Relaxed structures: R-3m GaGeTe(0001) on P63/mmc Mg3BN3(10-10)

8 cells of GaGeTe(0001) on 2 of Mg3BN3(10-10), with [10-10] along [1-210]; the film is strained by +0.3% and −1.4% in the plane and +0.5% along its normal. The learned potential PET-MAD placed the film on the substrate, for up to three pairs of terminations. DFT then relaxed up to 6 Å on each side of the interface, with the rest of the substrate held and the rest of the film rigid, and the same atoms of each slab alone.

The interface (24 B, 32 Ga, 32 Ge, 72 Mg, 72 N and 32 Te atoms), relaxed in r2SCAN+rVV10:
264
Lattice="7.0422 0 0 0 15.99 0 0 0 53.76" pbc="T T F"
Mg 3.517 2.034 7.025
Mg 7.038 2.034 7.025
N 3.517 3.999 7.028
N 7.038 3.999 7.028
Mg 3.52 5.965 7.034
Mg 7.041 5.965 7.034
N 1.758 1.241 7.818
N 5.279 1.241 7.818
N 1.761 6.767 7.818
N 5.282 6.767 7.818
B 1.76 8.129 7.885
B 5.281 8.129 7.885
B 1.76 15.868 7.889
B 5.281 15.868 7.889
Mg 1.758 3.993 7.956
Mg 5.279 3.993 7.956
N 1.76 9.441 8.033
N 5.281 9.441 8.033
N 1.761 14.557 8.036
N 5.282 14.557 8.036
Mg 1.76 11.977 8.099
Mg 5.281 11.977 8.099
N -0.001 11.991 8.945
N 3.52 11.991 8.945
Mg 0 9.927 8.968
Mg 3.521 9.927 8.968
Mg 0 14.053 8.959
Mg 3.522 14.053 8.959
Mg 1.759 1.943 9.927
Mg 5.28 1.943 9.927
Mg 1.761 6.052 9.926
Mg 5.282 6.052 9.926
N 1.76 3.998 9.977
N 5.281 3.998 9.977
N 0.001 1.329 10.96
N 3.522 1.329 10.96
Mg 0 3.997 10.984
Mg 3.521 3.997 10.984
N 0.001 6.664 10.959
N 3.522 6.664 10.959
B 3.52 8.004 10.989
B 7.041 8.004 10.989
N 0.001 9.34 11.019
N 3.522 9.34 11.019
Mg 0.001 11.994 11.001
Mg 3.522 11.994 11.001
N 0 14.641 11.016
N 3.521 14.641 11.016
B 3.52 15.978 10.987
B 7.041 15.978 10.987
Mg 1.761 9.959 11.998
Mg 5.282 9.959 11.998
N 1.761 11.992 11.998
N 5.282 11.992 11.998
Mg 1.761 14.026 11.998
Mg 5.282 14.026 11.998
Mg 0 1.964 13.014
Mg 3.521 1.964 13.014
N 0 3.997 13.014
N 3.521 3.997 13.014
Mg 0 6.031 13.014
Mg 3.521 6.031 13.014
B 1.761 0 14.031
B 5.282 0 14.031
N 1.761 1.339 14.031
N 5.282 1.339 14.031
Mg 1.761 3.997 14.031
Mg 5.282 3.997 14.031
N 1.761 6.655 14.031
N 5.282 6.655 14.031
B 1.761 7.995 14.031
B 5.282 7.995 14.031
N 1.761 9.334 14.031
N 5.282 9.334 14.031
Mg 1.761 11.992 14.031
Mg 5.282 11.992 14.031
N 1.761 14.65 14.031
N 5.282 14.65 14.031
Mg 0 9.959 15.047
Mg 3.521 9.959 15.047
N 0 11.992 15.047
N 3.521 11.992 15.047
Mg 0 14.026 15.047
Mg 3.521 14.026 15.047
Mg 1.761 1.964 16.064
Mg 5.282 1.964 16.064
N 1.761 3.997 16.064
N 5.282 3.997 16.064
Mg 1.761 6.031 16.064
Mg 5.282 6.031 16.064
B 0 0 17.08
B 3.521 0 17.08
N 0 1.339 17.08
N 3.521 1.339 17.08
Mg 0 3.997 17.08
Mg 3.521 3.997 17.08
N 0 6.655 17.08
N 3.521 6.655 17.08
B 0 7.995 17.08
B 3.521 7.995 17.08
N 0 9.334 17.08
N 3.521 9.334 17.08
Mg 0 11.992 17.08
Mg 3.521 11.992 17.08
N 0 14.65 17.08
N 3.521 14.65 17.08
Mg 1.761 9.959 18.097
Mg 5.282 9.959 18.097
N 1.761 11.992 18.097
N 5.282 11.992 18.097
Mg 1.761 14.026 18.097
Mg 5.282 14.026 18.097
Mg 3.537 1.962 19.101
Mg 7.03 1.963 19.114
N 0.003 3.999 19.131
N 3.523 3.997 19.131
Mg 0.017 6.033 19.101
Mg 3.508 6.032 19.113
B 1.763 0.05 20.115
N 5.279 1.33 20.09
N 1.766 1.388 20.094
Mg 5.284 4.041 20.149
N 5.287 6.609 20.093
N 1.759 6.667 20.091
B 5.283 7.947 20.115
B 1.761 8.003 20.12
N 1.765 9.346 20.141
N 5.277 9.289 20.13
Mg 1.763 11.953 20.13
Mg 5.286 12.029 20.128
N 5.288 14.641 20.14
N 1.758 14.697 20.129
B 5.283 15.984 20.119
Mg 1.763 3.954 20.15
Mg 7.024 9.941 21.108
N 0.002 12 21.14
N 3.526 11.985 21.135
Mg 3.504 14.044 21.104
Mg 3.541 9.932 21.189
Mg 0.023 14.053 21.188
Mg 5.178 1.926 22.146
Mg 1.659 6.07 22.147
Mg 1.865 1.924 22.169
N 1.766 3.997 22.233
N 5.284 3.999 22.23
Mg 5.385 6.073 22.167
N 3.523 1.157 22.985
N 7.04 1.519 23.043
N 3.52 6.478 23.049
N 0.002 6.838 22.982
Mg 0.003 3.648 23.082
Mg 3.526 4.347 23.09
B 0.003 8.139 23.136
B 3.525 15.846 23.136
B 7.041 0.202 23.175
B 3.518 7.794 23.18
N 3.521 9.152 23.214
N 0.002 9.495 23.233
Mg 0.014 11.789 23.159
Mg 3.526 12.191 23.151
N 3.527 14.49 23.231
N 0.006 14.834 23.209
Mg 1.851 10.012 24.045
Mg 5.376 13.98 24.027
Mg 5.203 9.981 24.123
N 1.778 12.008 24.13
N 5.294 11.972 24.14
Mg 1.683 13.992 24.126
Te 4.542 12.893 26.635
Te 4.545 0.853 26.748
Te 1.034 2.922 26.711
Te 4.556 4.88 26.714
Te 1.027 6.939 26.733
Te 1.024 10.892 26.723
Te 4.62 8.889 26.878
Te 1.101 14.912 26.903
Ga 6.858 0.96 28.022
Ga 3.378 2.875 28.006
Ga 6.904 4.922 28.006
Ga 3.338 6.848 28.016
Ga 3.341 10.931 28.009
Ga 6.819 12.89 28
Ga 7.004 8.947 28.131
Ga 3.503 14.797 28.139
Ge 3.348 2.905 30.448
Ge 6.869 4.911 30.448
Ge 3.353 10.915 30.448
Ge 6.868 12.894 30.442
Ge 6.873 0.915 30.458
Ge 3.352 6.904 30.454
Ge 6.866 8.891 30.519
Ge 3.345 14.917 30.521
Ge 2.171 0.911 31.269
Ge 5.692 2.91 31.269
Ge 2.171 4.908 31.269
Ge 5.692 6.907 31.269
Ge 2.171 8.906 31.269
Ge 5.692 10.905 31.269
Ge 2.171 12.903 31.269
Ge 5.692 14.902 31.269
Ga 2.171 0.911 33.694
Ga 5.692 2.91 33.694
Ga 2.171 4.909 33.694
Ga 5.692 6.907 33.694
Ga 2.171 8.906 33.694
Ga 5.692 10.905 33.694
Ga 2.171 12.904 33.694
Ga 5.692 14.902 33.694
Te 4.508 0.913 34.963
Te 0.987 2.912 34.963
Te 4.508 4.91 34.963
Te 0.987 6.909 34.963
Te 4.508 8.908 34.963
Te 0.987 10.907 34.963
Te 4.508 12.905 34.963
Te 0.987 14.904 34.963
Te 2.197 0.918 38.556
Te 5.718 2.917 38.556
Te 2.197 4.915 38.556
Te 5.718 6.914 38.556
Te 2.197 8.913 38.556
Te 5.718 10.911 38.556
Te 2.197 12.91 38.556
Te 5.718 14.909 38.556
Ga 4.534 0.917 39.823
Ga 1.013 2.916 39.823
Ga 4.534 4.915 39.823
Ga 1.013 6.914 39.823
Ga 4.534 8.912 39.823
Ga 1.013 10.911 39.823
Ga 4.534 12.91 39.823
Ga 1.013 14.909 39.823
Ge 4.53 0.91 42.247
Ge 1.009 2.909 42.247
Ge 4.53 4.908 42.247
Ge 1.009 6.907 42.247
Ge 4.53 8.905 42.247
Ge 1.009 10.904 42.247
Ge 4.53 12.903 42.247
Ge 1.009 14.902 42.247
Ge 6.867 0.911 43.067
Ge 3.346 2.909 43.067
Ge 6.867 4.908 43.067
Ge 3.346 6.907 43.067
Ge 6.867 8.906 43.067
Ge 3.346 10.905 43.067
Ge 6.867 12.903 43.067
Ge 3.346 14.902 43.067
Ga 6.86 0.913 45.49
Ga 3.339 2.912 45.49
Ga 6.86 4.911 45.49
Ga 3.339 6.91 45.49
Ga 6.86 8.909 45.49
Ga 3.339 10.907 45.49
Ga 6.86 12.906 45.49
Ga 3.339 14.905 45.49
Te 2.154 0.915 46.756
Te 5.675 2.914 46.756
Te 2.154 4.912 46.756
Te 5.675 6.911 46.756
Te 2.154 8.91 46.756
Te 5.675 10.909 46.756
Te 2.154 12.908 46.756
Te 5.675 14.906 46.756

The strained slab of R-3m GaGeTe(0001) alone (32 Ga, 32 Ge and 32 Te atoms), relaxed in r2SCAN+rVV10:
96
Lattice="7.0422 0 0 0 15.99 0 0 0 33.6" pbc="T T F"
Te 4.555 0.909 6.817
Te 1.034 2.906 6.816
Te 4.556 4.905 6.817
Te 1.035 6.904 6.818
Te 4.555 8.903 6.818
Te 1.034 10.902 6.818
Te 4.556 12.901 6.818
Te 1.035 14.901 6.817
Ga 6.893 0.909 8.084
Ga 3.372 2.907 8.084
Ga 6.894 4.905 8.083
Ga 3.373 6.904 8.084
Ga 6.894 8.903 8.084
Ga 3.373 10.902 8.084
Ga 6.895 12.902 8.084
Ga 3.373 14.901 8.084
Ge 6.881 0.909 10.508
Ge 3.36 2.908 10.509
Ge 6.881 4.906 10.508
Ge 3.36 6.905 10.508
Ge 6.881 8.904 10.508
Ge 3.36 10.903 10.509
Ge 6.881 12.901 10.508
Ge 3.36 14.9 10.508
Ge 2.182 0.909 11.312
Ge 5.703 2.908 11.312
Ge 2.182 4.907 11.312
Ge 5.703 6.905 11.312
Ge 2.182 8.904 11.312
Ge 5.703 10.903 11.312
Ge 2.182 12.901 11.312
Ge 5.703 14.9 11.312
Ga 2.183 0.909 13.737
Ga 5.704 2.908 13.737
Ga 2.183 4.907 13.737
Ga 5.704 6.905 13.737
Ga 2.183 8.904 13.737
Ga 5.704 10.903 13.737
Ga 2.183 12.902 13.737
Ga 5.704 14.9 13.737
Te 4.52 0.911 15.006
Te 0.999 2.91 15.006
Te 4.52 4.909 15.006
Te 0.999 6.907 15.006
Te 4.52 8.906 15.006
Te 0.999 10.905 15.006
Te 4.52 12.903 15.006
Te 0.999 14.902 15.006
Te 2.208 0.916 18.599
Te 5.729 2.915 18.599
Te 2.208 4.913 18.599
Te 5.729 6.912 18.599
Te 2.208 8.911 18.599
Te 5.729 10.91 18.599
Te 2.208 12.908 18.599
Te 5.729 14.907 18.599
Ga 4.545 0.915 19.866
Ga 1.024 2.914 19.866
Ga 4.545 4.913 19.866
Ga 1.024 6.912 19.866
Ga 4.545 8.911 19.866
Ga 1.024 10.909 19.866
Ga 4.545 12.908 19.866
Ga 1.024 14.907 19.866
Ge 4.541 0.908 22.29
Ge 1.02 2.907 22.29
Ge 4.541 4.906 22.29
Ge 1.02 6.905 22.29
Ge 4.541 8.903 22.29
Ge 1.02 10.902 22.29
Ge 4.541 12.901 22.29
Ge 1.02 14.9 22.29
Ge 6.878 0.909 23.11
Ge 3.357 2.908 23.11
Ge 6.878 4.906 23.11
Ge 3.357 6.905 23.11
Ge 6.878 8.904 23.11
Ge 3.357 10.903 23.11
Ge 6.878 12.901 23.11
Ge 3.357 14.9 23.11
Ga 6.872 0.912 25.533
Ga 3.35 2.91 25.533
Ga 6.872 4.909 25.533
Ga 3.35 6.908 25.533
Ga 6.872 8.907 25.533
Ga 3.35 10.905 25.533
Ga 6.872 12.904 25.533
Ga 3.35 14.903 25.533
Te 2.165 0.913 26.799
Te 5.686 2.912 26.799
Te 2.165 4.911 26.799
Te 5.686 6.909 26.799
Te 2.165 8.908 26.799
Te 5.686 10.907 26.799
Te 2.165 12.906 26.799
Te 5.686 14.904 26.799
